Relaxed structures from a DFT study of atomic H adsorbed on Mo(321) precovered with 5.4 C per nm²

They can include metastable forms and reference structures, such as a clean host or a free molecule. Learned potentials proposed many of the starting structures, and made any amorphous part.

A slab (C6HMo66), relaxed in rev-vdW-DF2 with the first 30 atoms held:
73
Lattice="9.9571 0 0 -1.9914 11.1768 0 0 0 22.5" pbc="T T F"
Mo 0 0 6
Mo 7.966 1.863 6
Mo 5.974 3.726 6
Mo 3.983 5.588 6
Mo 1.991 7.451 6
Mo 0 9.314 6
Mo 2.987 0.532 6.841
Mo 0.996 2.395 6.841
Mo 8.961 4.258 6.841
Mo 6.97 6.121 6.841
Mo 4.978 7.983 6.841
Mo 2.987 9.846 6.841
Mo 5.974 1.065 7.683
Mo 3.983 2.927 7.683
Mo 1.991 4.79 7.683
Mo 0 6.653 7.683
Mo 7.966 8.516 7.683
Mo 5.974 10.379 7.683
Mo 8.961 1.597 8.525
Mo 6.97 3.46 8.525
Mo 4.978 5.322 8.525
Mo 2.987 7.185 8.525
Mo 0.996 9.048 8.525
Mo -0.996 10.911 8.525
Mo 3.983 0.266 9.366
Mo 1.991 2.129 9.366
Mo 0 3.992 9.366
Mo 7.966 5.854 9.366
Mo 5.974 7.717 9.366
Mo 3.983 9.58 9.366
Mo 6.972 0.79 10.214
Mo 4.996 2.648 10.198
Mo 2.992 4.513 10.216
Mo 1.011 6.369 10.2
Mo -0.991 8.237 10.218
Mo 6.984 10.097 10.192
Mo 7.987 3.176 11.035
Mo 4.002 6.898 11.038
Mo 0.022 10.622 11.029
Mo 0.035 1.335 11.059
Mo 6.011 5.058 11.066
Mo 2.027 8.78 11.067
Mo 3.018 1.803 11.891
Mo -0.966 5.528 11.902
Mo 5.002 9.262 11.895
Mo 1.095 3.705 11.969
Mo 7.061 7.438 11.956
Mo 3.082 11.161 11.963
Mo 8.041 0.428 12.702
Mo 4.059 4.148 12.713
Mo 0.066 7.871 12.712
Mo 5.976 2.391 12.785
Mo 1.988 6.111 12.788
Mo 7.957 9.85 12.76
Mo 1.018 1.27 13.476
Mo 8.723 2.909 13.53
Mo 6.998 5.01 13.472
Mo 4.74 6.633 13.538
Mo 3.011 8.726 13.479
Mo 0.746 10.349 13.526
Mo 3.929 1.57 14.222
C 0.648 3.227 14.217
C 6.622 6.98 14.22
Mo 5.932 9.041 14.223
C 2.613 10.672 14.244
C 7.322 1.748 14.336
Mo -0.027 5.278 14.268
C 3.339 5.48 14.345
C -0.683 9.2 14.33
Mo 6.444 0.012 14.713
Mo 2.482 3.728 14.719
Mo 8.458 7.447 14.74
H -0.549 6.244 15.835

A slab (C6HMo66), relaxed in rev-vdW-DF2 with the first 30 atoms held:
73
Lattice="9.9571 0 0 -1.9914 11.1768 0 0 0 22.5" pbc="T T F"
Mo 0 0 6
Mo 7.966 1.863 6
Mo 5.974 3.726 6
Mo 3.983 5.588 6
Mo 1.991 7.451 6
Mo 0 9.314 6
Mo 2.987 0.532 6.841
Mo 0.996 2.395 6.841
Mo 8.961 4.258 6.841
Mo 6.97 6.121 6.841
Mo 4.978 7.983 6.841
Mo 2.987 9.846 6.841
Mo 5.974 1.065 7.683
Mo 3.983 2.927 7.683
Mo 1.991 4.79 7.683
Mo 0 6.653 7.683
Mo 7.966 8.516 7.683
Mo 5.974 10.379 7.683
Mo 8.961 1.597 8.525
Mo 6.97 3.46 8.525
Mo 4.978 5.322 8.525
Mo 2.987 7.185 8.525
Mo 0.996 9.048 8.525
Mo -0.996 10.911 8.525
Mo 3.983 0.266 9.366
Mo 1.991 2.129 9.366
Mo 0 3.992 9.366
Mo 7.966 5.854 9.366
Mo 5.974 7.717 9.366
Mo 3.983 9.58 9.366
Mo 4.965 2.655 10.13
Mo 6.982 0.776 10.197
Mo 2.972 4.505 10.216
Mo 1.004 6.373 10.197
Mo -0.984 8.25 10.219
Mo 6.993 10.095 10.214
Mo 8.009 3.178 11.031
Mo 6.02 5.078 11.037
Mo 4.018 6.891 11.036
Mo 0.028 1.329 11.071
Mo 2.035 8.786 11.061
Mo 0.027 10.652 11.091
Mo -0.975 5.545 11.906
Mo 5.022 9.24 11.92
Mo 3.025 11.155 11.857
Mo 3.03 1.828 12.011
Mo 1.016 3.702 11.988
Mo 7.079 7.469 11.983
Mo 5.966 2.388 12.574
Mo 4.094 4.203 12.632
Mo 8.006 0.422 12.733
Mo 0.104 7.933 12.701
Mo 1.981 6.113 12.759
Mo 8.036 9.885 12.847
Mo 7.008 5.056 13.476
Mo 2.929 8.538 13.481
Mo 0.778 1.279 13.556
Mo 4.712 6.576 13.578
Mo 0.963 10.51 13.65
Mo 8.484 2.867 13.674
C 2.695 1.371 14.246
Mo -0.05 5.316 14.23
Mo 4.016 10.959 14.231
C 6.97 1.642 14.341
C 0.425 3.259 14.286
C 3.276 5.371 14.35
C 6.605 6.97 14.265
Mo 5.915 8.949 14.254
C -0.482 9.299 14.328
Mo 2.413 3.526 14.427
Mo 4.605 1.851 14.584
Mo 8.48 7.547 14.645
H 4.164 9.268 15.105

A slab (C6HMo66), relaxed in rev-vdW-DF2 with the first 30 atoms held:
73
Lattice="9.9571 0 0 -1.9914 11.1768 0 0 0 22.5" pbc="T T F"
Mo 0 0 6
Mo 7.966 1.863 6
Mo 5.974 3.726 6
Mo 3.983 5.588 6
Mo 1.991 7.451 6
Mo 0 9.314 6
Mo 2.987 0.532 6.841
Mo 0.996 2.395 6.841
Mo 8.961 4.258 6.841
Mo 6.97 6.121 6.841
Mo 4.978 7.983 6.841
Mo 2.987 9.846 6.841
Mo 5.974 1.065 7.683
Mo 3.983 2.927 7.683
Mo 1.991 4.79 7.683
Mo 0 6.653 7.683
Mo 7.966 8.516 7.683
Mo 5.974 10.379 7.683
Mo 8.961 1.597 8.525
Mo 6.97 3.46 8.525
Mo 4.978 5.322 8.525
Mo 2.987 7.185 8.525
Mo 0.996 9.048 8.525
Mo -0.996 10.911 8.525
Mo 3.983 0.266 9.366
Mo 1.991 2.129 9.366
Mo 0 3.992 9.366
Mo 7.966 5.854 9.366
Mo 5.974 7.717 9.366
Mo 3.983 9.58 9.366
Mo 6.958 10.109 10.134
Mo 6.956 0.78 10.217
Mo 4.982 2.642 10.2
Mo 2.998 4.519 10.222
Mo 1.018 6.372 10.204
Mo -0.984 8.232 10.194
Mo 0.048 1.354 11.043
Mo 7.992 3.161 11.039
Mo 0.048 10.635 11.038
Mo 6.016 5.059 11.061
Mo 4.012 6.926 11.083
Mo 2.019 8.779 11.059
Mo 3.007 1.812 11.933
Mo -0.96 5.515 11.912
Mo 7.014 7.431 11.861
Mo 1.083 3.752 11.973
Mo 5.029 9.269 12.011
Mo 3.014 11.147 11.988
Mo 8.071 0.478 12.638
Mo 7.963 9.848 12.581
Mo 4.066 4.203 12.703
Mo 0.044 7.877 12.719
Mo 5.949 2.383 12.766
Mo 2.052 6.158 12.821
Mo 1.018 1.338 13.476
Mo 6.925 4.835 13.464
Mo 2.785 8.721 13.534
Mo 8.684 2.867 13.59
Mo 4.936 6.744 13.644
Mo 0.524 10.316 13.672
C 0.633 3.28 14.248
Mo -0.056 5.267 14.233
Mo 8.013 7.203 14.212
C 4.695 8.796 14.24
Mo 3.954 1.558 14.295
C 3.456 5.561 14.329
C -0.989 9.078 14.336
C 2.439 10.702 14.252
C 7.252 1.651 14.352
Mo 4.43 10.966 14.441
Mo 6.591 9.293 14.578
Mo 2.518 3.788 14.664
H 3.533 2.671 15.79

A slab (C6HMo66), relaxed in rev-vdW-DF2 with the first 30 atoms held:
73
Lattice="9.9571 0 0 -1.9914 11.1768 0 0 0 22.5" pbc="T T F"
Mo 0 0 6
Mo 7.966 1.863 6
Mo 5.974 3.726 6
Mo 3.983 5.588 6
Mo 1.991 7.451 6
Mo 0 9.314 6
Mo 2.987 0.532 6.841
Mo 0.996 2.395 6.841
Mo 8.961 4.258 6.841
Mo 6.97 6.121 6.841
Mo 4.978 7.983 6.841
Mo 2.987 9.846 6.841
Mo 5.974 1.065 7.683
Mo 3.983 2.927 7.683
Mo 1.991 4.79 7.683
Mo 0 6.653 7.683
Mo 7.966 8.516 7.683
Mo 5.974 10.379 7.683
Mo 8.961 1.597 8.525
Mo 6.97 3.46 8.525
Mo 4.978 5.322 8.525
Mo 2.987 7.185 8.525
Mo 0.996 9.048 8.525
Mo -0.996 10.911 8.525
Mo 3.983 0.266 9.366
Mo 1.991 2.129 9.366
Mo 0 3.992 9.366
Mo 7.966 5.854 9.366
Mo 5.974 7.717 9.366
Mo 3.983 9.58 9.366
Mo 6.963 10.105 10.14
Mo 6.964 0.787 10.218
Mo 4.986 2.641 10.201
Mo 2.981 4.507 10.18
Mo 0.994 6.362 10.214
Mo -0.981 8.223 10.206
Mo 0.056 1.352 11.023
Mo 5.992 5.039 11.014
Mo 0.054 10.629 11.038
Mo 8.005 3.177 11.096
Mo 4.005 6.933 11.053
Mo 2.03 8.8 11.07
Mo 3.015 1.801 11.937
Mo 6.976 7.402 11.875
Mo 1.036 3.757 11.969
Mo -0.967 5.521 11.974
Mo 5.032 9.316 11.982
Mo 3.039 11.147 11.961
Mo 8.149 0.543 12.647
Mo 7.962 9.824 12.579
Mo 3.961 4.238 12.678
Mo 2.123 6.173 12.734
Mo 0.043 7.85 12.748
Mo 5.943 2.325 12.771
Mo 1.008 1.32 13.444
Mo 6.537 4.792 13.502
Mo 4.987 6.862 13.491
Mo 2.773 8.687 13.567
Mo 0.523 10.278 13.675
Mo 8.626 3.053 13.751
C 0.686 3.252 14.161
Mo 8 7.15 14.219
C 4.692 8.829 14.244
Mo 3.984 1.511 14.292
Mo 0.386 5.296 14.346
C -0.989 9.055 14.348
C 2.43 10.672 14.286
C 7.312 1.634 14.358
C 8.341 5.083 14.376
Mo 4.428 10.962 14.382
Mo 2.596 3.683 14.595
Mo 6.616 9.259 14.57
H 3.682 2.675 15.772

A slab (C6Mo66), relaxed in rev-vdW-DF2 with the first 30 atoms held:
72
Lattice="9.9571 0 0 -1.9914 11.1768 0 0 0 22.5" pbc="T T F"
Mo 0 0 6
Mo 7.966 1.863 6
Mo 5.974 3.726 6
Mo 3.983 5.588 6
Mo 1.991 7.451 6
Mo 0 9.314 6
Mo 2.987 0.532 6.841
Mo 0.996 2.395 6.841
Mo 8.961 4.258 6.841
Mo 6.97 6.121 6.841
Mo 4.978 7.983 6.841
Mo 2.987 9.846 6.841
Mo 5.974 1.065 7.683
Mo 3.983 2.927 7.683
Mo 1.991 4.79 7.683
Mo 0 6.653 7.683
Mo 7.966 8.516 7.683
Mo 5.974 10.379 7.683
Mo 8.961 1.597 8.525
Mo 6.97 3.46 8.525
Mo 4.978 5.322 8.525
Mo 2.987 7.185 8.525
Mo 0.996 9.048 8.525
Mo -0.996 10.911 8.525
Mo 3.983 0.266 9.366
Mo 1.991 2.129 9.366
Mo 0 3.992 9.366
Mo 7.966 5.854 9.366
Mo 5.974 7.717 9.366
Mo 3.983 9.58 9.366
Mo 6.96 10.102 10.138
Mo 6.962 0.786 10.221
Mo 4.994 2.645 10.196
Mo 2.98 4.513 10.175
Mo 0.995 6.361 10.218
Mo -0.98 8.223 10.209
Mo 0.048 1.352 11.021
Mo 5.997 5.043 11.019
Mo 0.05 10.624 11.037
Mo 8.011 3.178 11.098
Mo 4.006 6.937 11.056
Mo 2.031 8.804 11.079
Mo 3.007 1.81 11.875
Mo 6.974 7.399 11.878
Mo 1.058 3.746 11.997
Mo -0.962 5.52 11.979
Mo 5.022 9.327 11.991
Mo 3.03 11.161 11.972
Mo 8.151 0.542 12.649
Mo 7.955 9.824 12.578
Mo 3.964 4.244 12.666
Mo 2.122 6.188 12.742
Mo 0.039 7.855 12.748
Mo 5.95 2.341 12.767
Mo 1.019 1.323 13.442
Mo 6.536 4.787 13.519
Mo 4.983 6.873 13.503
Mo 2.764 8.707 13.585
Mo 8.645 3.043 13.746
Mo 0.503 10.279 13.693
Mo 3.919 1.547 14.212
C 0.705 3.24 14.195
Mo 7.994 7.153 14.217
C 4.686 8.849 14.247
C 7.306 1.643 14.349
C 2.404 10.69 14.322
C 8.357 5.082 14.355
Mo 0.399 5.282 14.361
C -0.998 9.049 14.356
Mo 4.399 10.983 14.387
Mo 2.619 3.717 14.612
Mo 6.614 9.275 14.57
